Relaxed structures: CaY8

One point defect at a time was put into CaY8: Y vacancy (next to 2 Ca and 10 Y); N interstitial; C interstitial. The perfect cell has 27 atoms. Its lattice was held, and the atoms relaxed.

CaY8 (I4/mmm), relaxed in r2SCAN+D3(BJ):
{"group": "I4/mmm", "cell": {"a": 10.802, "c": 5.129}, "sites": [["Ca", "2a", 0, 0, 0], ["Y", "8h", 0.1721, 0.1721, 0.5], ["Y", "8i", 0, 0.3384, 0]]}

A neutral Y vacancy (next to 2 Ca and 10 Y) in CaY8 (I4/mmm), 27-atom cell, relaxed in r2SCAN:
{"group": "Fmm2", "cell": {"a": 15.415, "b": 15.46, "c": 15.415}, "sites": [["Ca", "4a", 0, 0, 0.9993], ["Ca", "8c", 0, 0.1457, 0.4905], ["Y", "4a", 0, 0, 0.6743], ["Y", "8c", 0, 0.1625, 0.8294], ["Y", "8c", 0, 0.1885, 0.1656], ["Y", "8d", 0.1519, 0, 0.1753], ["Y", "8d", 0.1709, 0, 0.8285], ["Y", "8d", 0.1924, 0, 0.5063], ["Y", "16e", 0.1648, 0.1729, 0.0012], ["Y", "16e", 0.1709, 0.1708, 0.332], ["Y", "16e", 0.1751, 0.1603, 0.6685]]}

A neutral Y vacancy (next to 2 Ca and 10 Y) in CaY8 (I4/mmm), 27-atom cell, relaxed in PBEsol:
{"group": "Fmm2", "cell": {"a": 15.041, "b": 15.064, "c": 15.041}, "sites": [["Ca", "4a", 0, 0, 0], ["Ca", "8c", 0, 0.1588, 0.4951], ["Y", "4a", 0, 0, 0.6733], ["Y", "8c", 0, 0.1653, 0.8286], ["Y", "8c", 0, 0.1719, 0.1708], ["Y", "8d", 0.1678, 0, 0.8305], ["Y", "8d", 0.1678, 0, 0.1693], ["Y", "8d", 0.1792, 0, 0.5031], ["Y", "16e", 0.1693, 0.1685, 0.001], ["Y", "16e", 0.1697, 0.1657, 0.6683], ["Y", "16e", 0.172, 0.1687, 0.3317]]}

A neutral Y vacancy (next to 2 Ca and 10 Y) in CaY8 (I4/mmm), 27-atom cell, relaxed in r2SCAN+D3(BJ):
{"group": "Fmm2", "cell": {"a": 15.276, "b": 15.388, "c": 15.276}, "sites": [["Ca", "4a", 0, 0, 0.9991], ["Ca", "8c", 0, 0.1418, 0.4883], ["Y", "4a", 0, 0, 0.6738], ["Y", "8c", 0, 0.1617, 0.8298], ["Y", "8c", 0, 0.192, 0.1648], ["Y", "8d", 0.1464, 0, 0.1782], ["Y", "8d", 0.1713, 0, 0.8281], ["Y", "8d", 0.1954, 0, 0.5066], ["Y", "16e", 0.163, 0.174, 0.0015], ["Y", "16e", 0.1704, 0.1709, 0.3322], ["Y", "16e", 0.1763, 0.1589, 0.6681]]}

A neutral N interstitial in CaY8 (I4/mmm), 27-atom cell, relaxed in r2SCAN:
{"group": "Fmm2", "cell": {"a": 15.415, "b": 15.46, "c": 15.415}, "sites": [["Ca", "4a", 0, 0, 0.6679], ["Ca", "8c", 0, 0.1678, 0.1634], ["N", "4a", 0, 0, 0.835], ["Y", "4a", 0, 0, 0.3348], ["Y", "4a", 0, 0, 0.9866], ["Y", "8c", 0, 0.1542, 0.8327], ["Y", "8c", 0, 0.167, 0.4893], ["Y", "8d", 0.1589, 0, 0.8326], ["Y", "8d", 0.1693, 0, 0.4922], ["Y", "8d", 0.1744, 0, 0.1629], ["Y", "16e", 0.17, 0.1676, 0.3312], ["Y", "16e", 0.1717, 0.1685, 0.9962], ["Y", "16e", 0.1733, 0.1685, 0.6603]]}

A neutral N interstitial in CaY8 (I4/mmm), 27-atom cell, relaxed in PBEsol:
{"group": "Fmm2", "cell": {"a": 15.041, "b": 15.064, "c": 15.041}, "sites": [["Ca", "4a", 0, 0, 0.6675], ["Ca", "8c", 0, 0.1677, 0.163], ["N", "4a", 0, 0, 0.8338], ["Y", "4a", 0, 0, 0.3344], ["Y", "4a", 0, 0, 0.9878], ["Y", "8c", 0, 0.1565, 0.8325], ["Y", "8c", 0, 0.1664, 0.4905], ["Y", "8d", 0.1602, 0, 0.8321], ["Y", "8d", 0.1689, 0, 0.4932], ["Y", "8d", 0.1733, 0, 0.1627], ["Y", "16e", 0.1694, 0.1671, 0.331], ["Y", "16e", 0.1711, 0.1686, 0.9959], ["Y", "16e", 0.173, 0.1685, 0.6605]]}

A neutral N interstitial in CaY8 (I4/mmm), 27-atom cell, relaxed in r2SCAN+D3(BJ):
{"group": "Fmm2", "cell": {"a": 15.276, "b": 15.388, "c": 15.276}, "sites": [["Ca", "4a", 0, 0, 0.6676], ["Ca", "8c", 0, 0.168, 0.1634], ["N", "4a", 0, 0, 0.8347], ["Y", "4a", 0, 0, 0.3343], ["Y", "4a", 0, 0, 0.9875], ["Y", "8c", 0, 0.1547, 0.8327], ["Y", "8c", 0, 0.1668, 0.4895], ["Y", "8d", 0.1594, 0, 0.8324], ["Y", "8d", 0.1691, 0, 0.4923], ["Y", "8d", 0.174, 0, 0.1629], ["Y", "16e", 0.1697, 0.1676, 0.3311], ["Y", "16e", 0.1716, 0.1685, 0.9963], ["Y", "16e", 0.1731, 0.1685, 0.6603]]}

A neutral C interstitial in CaY8 (I4/mmm), 27-atom cell, relaxed in r2SCAN:
{"group": "Imm2", "cell": {"a": 10.9, "b": 15.46, "c": 10.9}, "sites": [["C", "2a", 0, 0, 0.3298], ["Ca", "2b", 0, 0.5, 0.9992], ["Ca", "4d", 0, 0.1657, 0.9996], ["Y", "2b", 0, 0.5, 0.3414], ["Y", "2b", 0, 0.5, 0.664], ["Y", "4c", 0.157, 0, 0.4918], ["Y", "4c", 0.1656, 0, 0.1786], ["Y", "4c", 0.1717, 0, 0.8285], ["Y", "4d", 0, 0.16, 0.3385], ["Y", "4d", 0, 0.1684, 0.6671], ["Y", "8e", 0.162, 0.3331, 0.5009], ["Y", "8e", 0.1666, 0.3295, 0.8286], ["Y", "8e", 0.1718, 0.3321, 0.1708]]}

A neutral C interstitial in CaY8 (I4/mmm), 27-atom cell, relaxed in PBEsol:
{"group": "Imm2", "cell": {"a": 10.635, "b": 15.064, "c": 10.635}, "sites": [["C", "2a", 0, 0, 0.3293], ["Ca", "2b", 0, 0.5, 0.9996], ["Ca", "4d", 0, 0.1659, 0.9998], ["Y", "2b", 0, 0.5, 0.3404], ["Y", "2b", 0, 0.5, 0.6648], ["Y", "4c", 0.159, 0, 0.493], ["Y", "4c", 0.1673, 0, 0.1765], ["Y", "4c", 0.1716, 0, 0.8287], ["Y", "4d", 0, 0.1615, 0.3379], ["Y", "4d", 0, 0.1681, 0.6674], ["Y", "8e", 0.1623, 0.333, 0.5009], ["Y", "8e", 0.1661, 0.3298, 0.8288], ["Y", "8e", 0.1711, 0.3327, 0.171]]}

A neutral C interstitial in CaY8 (I4/mmm), 27-atom cell, relaxed in r2SCAN+D3(BJ):
{"group": "Imm2", "cell": {"a": 10.802, "b": 15.388, "c": 10.802}, "sites": [["C", "2a", 0, 0, 0.3293], ["Ca", "2b", 0, 0.5, 0.9995], ["Ca", "4d", 0, 0.1655, 0.9997], ["Y", "2b", 0, 0.5, 0.3416], ["Y", "2b", 0, 0.5, 0.6643], ["Y", "4c", 0.158, 0, 0.4923], ["Y", "4c", 0.1665, 0, 0.1775], ["Y", "4c", 0.172, 0, 0.8286], ["Y", "4d", 0, 0.1602, 0.3383], ["Y", "4d", 0, 0.1682, 0.6675], ["Y", "8e", 0.162, 0.333, 0.5008], ["Y", "8e", 0.1662, 0.3294, 0.8287], ["Y", "8e", 0.1713, 0.3322, 0.1708]]}
